Relaxed surfaces of Rh2S3O12 (R-3)

Miller indices refer to the conventional cell with roughly a = 8.1 Å, c = 22.1 Å. A slab's termination, or an adsorbate's site, needn't be the most stable one. Unless it was free, the lattice is the bulk crystal's, which may come from another functional.

A (01-12) slab (48 O, 8 Rh and 12 S atoms), relaxed in r2SCAN+rVV10:
68
Lattice="8.074 0 0 0 8.7164 0 0 0 26.2932" pbc="T T F"
O 2.838 2.849 7.133
O 0.307 6.128 7.372
O 2.51 6.827 7.989
O 3.286 0.712 8.113
S 2.88 2.141 8.366
S 1.201 6.267 8.471
Rh 3.966 7.748 8.939
O 1.554 2.043 9.069
O 6.814 2.012 9.144
O 6.688 4.798 9.138
O 1.521 4.943 9.13
Rh 0.148 3.484 9.163
O 3.901 2.792 9.276
O 5.772 8.617 9.313
O 4.559 5.815 9.355
O 0.759 7.237 9.521
S 6.431 0.955 10.099
S 5.725 5.336 10.126
O 7.646 0.431 10.767
O 3.318 7.602 10.802
O 6.282 6.489 10.867
O 0.24 3.331 11.095
O 5.343 4.33 11.147
O 5.572 1.451 11.211
Rh 4.052 2.744 11.256
O 2.74 1.214 11.401
Rh 8.063 7.286 11.375
O 2.568 4.129 11.462
S 2.897 8.543 11.893
S 1.187 4.145 11.958
O 0.754 5.529 12.085
O 1.574 8.08 12.367
O 6.986 7.736 13.036
O 3.889 8.422 12.965
O 4.185 2.77 13.329
O 1.088 3.455 13.257
O 6.5 3.112 13.926
O 7.32 5.662 14.208
S 6.887 7.047 14.335
S 5.177 2.649 14.4
O 5.506 7.063 14.831
O 5.334 1.261 14.892
Rh 0.011 3.905 14.918
Rh 4.022 8.447 15.038
O 2.502 1.024 15.082
O 2.731 6.862 15.146
O 7.834 7.86 15.198
O 1.792 4.702 15.427
O 0.428 2.044 15.526
O 4.756 3.589 15.491
S 1.643 1.52 16.194
S 2.349 5.856 16.167
O 7.315 3.955 16.773
O 3.515 5.376 16.939
O 2.302 2.574 16.98
O 4.173 8.4 17.017
O 1.26 0.463 17.149
Rh 7.926 7.707 17.13
O 6.52 0.432 17.224
O 6.553 6.249 17.164
O 1.386 6.394 17.155
Rh 4.108 3.443 17.354
S 6.873 4.924 17.822
S 5.194 0.334 17.927
O 4.788 1.763 18.18
O 5.564 4.365 18.304
O 7.767 5.063 18.921
O 5.236 8.343 19.16

A (0001) slab (48 O, 8 Rh and 12 S atoms), relaxed in r2SCAN+rVV10:
68
Lattice="8.074 0 0 -4.037 6.9923 0 0 0 28.0131" pbc="T T F"
O 2.066 0.492 7.338
O 6.615 1.543 7.338
O 3.431 4.957 7.338
Rh 0 0 8.093
S 2.562 0.115 8.676
S 6.694 2.161 8.676
O -1.302 3.636 8.709
O 1.539 4.046 8.709
S 2.856 4.716 8.676
O -0.237 6.302 8.709
O -0.076 1.611 9.226
O 2.679 6.121 9.226
O -2.604 6.252 9.226
O 2.693 1.357 9.479
O 5.552 1.654 9.479
O 3.865 3.982 9.479
Rh 0 4.662 9.98
Rh 4.037 2.331 10.604
O 0.13 3.124 11.246
O -1.397 5.317 11.246
O 1.266 5.543 11.246
O 4.17 0.678 11.786
O 2.539 3.042 11.786
O 5.402 3.272 11.786
O 6.527 0.343 12.207
O 1.071 1.168 12.207
S 1.176 2.646 12.186
S -2.333 4.651 12.186
O 4.513 5.481 12.207
S 1.157 6.687 12.186
Rh 0 0 13.453
O 0.94 3.163 13.544
O -1.768 4.597 13.544
O 0.828 6.225 13.544
O 1.768 0.065 14.469
O 7.134 1.499 14.469
O 3.209 5.429 14.469
Rh 0 4.662 14.56
S 2.333 0.011 15.827
S 6.898 2.015 15.827
O -1.071 3.493 15.807
O 1.547 4.318 15.807
S 2.88 4.967 15.827
O -0.476 6.173 15.807
O 2.672 1.389 16.227
O 5.535 1.619 16.227
O 3.904 3.984 16.227
O -0.13 1.537 16.767
O 2.771 6.111 16.767
O -2.64 6.337 16.767
Rh 4.037 2.331 17.409
Rh 0 0 18.033
O 4.209 0.68 18.534
O 2.522 3.008 18.534
O 5.381 3.305 18.534
O 0.076 3.05 18.788
O -1.433 5.401 18.788
O 1.358 5.533 18.788
O 6.535 0.615 19.304
O 1.302 1.025 19.304
S 1.38 2.5 19.337
S -2.562 4.547 19.337
O 4.274 5.352 19.304
S 1.181 6.937 19.337
Rh 0 4.662 19.92
O 1.459 3.119 20.676
O -2.066 4.169 20.676
O 0.606 6.697 20.676

A (11-20) slab (72 O, 12 Rh and 18 S atoms), relaxed in r2SCAN+rVV10:
102
Lattice="8.7164 0 0 1.2375 11.8167 0 0 0 26.451" pbc="T T F"
O 3.507 9.474 7.222
O 7.649 6.512 7.503
O 1.124 2.567 7.745
Rh 4.09 7.602 7.699
O 4.963 11.358 7.804
O 5.251 5.896 7.9
O 5.873 8.133 7.941
Rh 2.613 1.297 7.97
O 4.048 2.832 8.113
O 2.627 11.539 8.073
S 3.761 10.557 8.201
O 7.758 3.65 8.269
S 6.475 6.696 8.268
O 8.335 11.204 8.61
O 2.427 7.691 8.695
S 8.906 3.036 8.839
S 4.37 2.505 9.532
O 0.983 4.032 9.621
O 3.938 10.039 9.567
O 8.626 1.827 9.695
O 5.742 2.043 9.675
O 6.607 6.598 9.738
O 3.355 1.379 9.779
S 8.537 10.602 9.883
O 7.607 9.409 10.01
O 1.21 10.017 10.011
O 2.784 5.843 10.134
O 9.383 7.027 10.149
S 2.117 7.15 10.081
O 4.096 3.593 10.488
O 8.275 11.53 11.042
Rh 7.199 1.773 11.138
Rh 7.658 7.68 11.063
O 2.73 8.005 11.114
Rh 2.252 4.216 11.157
Rh 2.747 10.023 11.276
O 1.539 0.216 11.367
O 7.344 3.827 11.391
O 5.827 8.291 11.558
O 2.064 2.422 12.06
O 0.687 5.03 12.101
O 7.283 6.054 12.297
S 1.279 1.235 12.404
S 7.971 4.742 12.376
O 4.415 9.969 12.514
O 8.541 1.53 12.558
O 5.772 1.686 12.608
O 3.287 5.139 12.635
O 8.606 8.552 12.618
S 5.263 8.798 12.831
O 1.737 10.063 12.987
O 4.48 7.651 13.38
S 0.954 8.917 13.536
O 1.693 0.759 13.732
O 6.328 9.162 13.749
O 7.925 4.212 13.759
O 5.155 4.368 13.809
O 1.802 7.745 13.853
S 5.725 1.155 13.991
S 3.701 4.662 13.963
O 7.651 11.661 14.07
O 4.293 0.867 14.266
O 2.916 3.475 14.307
O 9.107 9.423 14.809
O 6.353 2.071 14.976
O 3.441 5.681 15
Rh 3.471 7.691 15.091
Rh 2.728 1.682 15.211
Rh 6.497 4.125 15.229
O 6.659 6.185 15.325
O 3.488 9.709 15.253
Rh 7.276 10.034 15.305
O 0.884 2.305 15.879
O 2.196 0.054 16.233
O 5.551 10.687 16.219
S 4.101 10.565 16.286
O 5.007 7.697 16.356
O 7.327 8.305 16.357
S 6.397 7.112 16.484
O 1.625 4.518 16.589
O 8.327 11.116 16.629
O 3.997 1.866 16.746
O 7.954 3.855 16.692
O 5.07 4.071 16.672
S 0.61 3.392 16.835
O 2.28 7.675 16.8
S 4.79 2.861 17.528
O 3.79 10.023 17.672
O 6.599 6.51 17.757
O 5.939 2.247 18.098
S 8.459 11.018 18.099
S 2.457 7.157 18.167
O 0.933 3.065 18.254
O 3.591 6.175 18.294
Rh 2.367 4.6 18.397
O 9.061 9.581 18.427
O 8.446 0.002 18.467
O 3.856 3.33 18.622
O 1.255 6.357 18.563
Rh 2.128 10.112 18.668
O 7.285 11.202 18.864
O 2.711 8.241 19.146

A (01-12) slab (72 O, 12 Rh and 18 S atoms), relaxed in r2SCAN+rVV10 with the first 42 atoms held:
102
Lattice="8.074 0 0 0 8.7164 0 0 0 32.2015" pbc="T T F"
O 0.873 5.593 12.161
O 1.533 8.127 12.463
O 3.896 8.352 12.933
O 6.962 7.738 13.078
O 1.112 3.454 13.215
O 4.178 2.84 13.36
O 6.541 3.064 13.83
O 7.201 5.598 14.132
S 5.231 2.627 14.37
S 6.904 7.015 14.372
O 5.406 1.193 14.735
Rh 0 3.903 14.833
O 5.54 7.09 14.927
O 2.517 1.053 14.955
Rh 4.037 8.471 14.967
O 2.675 6.959 15.133
O 7.923 7.668 15.242
O 1.734 4.8 15.394
O 0.421 2.034 15.458
O 4.899 3.461 15.531
S 1.673 1.543 16.082
S 2.364 5.909 16.12
O 7.212 3.991 16.671
O 3.616 5.418 16.744
O 2.303 2.652 16.808
O 4.188 8.501 16.96
O 1.362 0.493 17.069
O 1.52 6.399 17.246
Rh 0 7.697 17.235
O 6.571 0.362 17.275
Rh 4.037 3.549 17.368
O 6.704 6.259 17.467
S 5.207 0.437 17.83
S 6.88 4.825 17.832
O 4.91 1.854 18.069
O 5.57 4.388 18.371
O 7.933 4.612 18.842
O 2.925 3.998 18.987
O 5.149 8.431 19.123
O 0.141 7.817 19.268
O 2.504 8.041 19.739
O 3.164 1.859 20.041
O 2.793 2.859 7.178
O 0.265 6.197 7.37
O 2.475 6.85 8.01
O 3.219 0.711 8.141
S 2.849 2.148 8.409
S 1.153 6.302 8.477
Rh 3.919 7.764 8.98
O 1.535 2.081 9.139
O 6.629 4.803 9.11
O 1.471 4.958 9.101
O 6.783 2.014 9.191
Rh 0.103 3.505 9.163
O 3.905 2.761 9.302
O 4.52 5.837 9.416
O 5.725 8.628 9.387
O 0.702 7.239 9.545
S 5.706 5.339 10.142
S 6.409 0.963 10.154
O 7.629 0.434 10.807
O 3.161 7.608 10.798
O 6.295 6.47 10.886
O 0.172 3.474 11.094
O 5.344 4.32 11.158
O 5.575 1.467 11.283
Rh 4.052 2.745 11.288
O 2.56 4.118 11.4
Rh 8.056 7.294 11.435
O 2.726 1.23 11.468
S 1.203 4.191 11.941
S 2.846 8.546 11.924
S 2.834 3.261 20.261
S 1.191 7.622 20.278
O 1.311 6.222 20.733
Rh 4.055 0.158 20.766
O 1.477 3.333 20.802
Rh 8.059 4.707 20.914
O 6.536 5.985 20.919
O 6.767 3.132 21.044
O 3.865 3.978 21.107
O 5.815 0.982 21.315
O 4.482 7.018 21.394
O 0.876 8.56 21.404
S 5.702 6.489 22.047
S 6.405 2.113 22.06
O 3.335 0.213 22.656
O 7.591 1.615 22.786
O 6.386 7.54 22.814
O 0.132 4.691 22.899
Rh 3.934 3.947 23.039
O 5.328 5.438 23.011
O 2.566 2.494 23.101
O 5.482 2.649 23.091
O 2.502 5.371 23.062
Rh 0.118 8.404 23.222
S 2.884 1.15 23.724
S 1.188 5.304 23.793
O 0.818 6.741 24.06
O 1.562 0.602 24.192
O 3.772 1.255 24.831
O 1.244 4.593 25.024
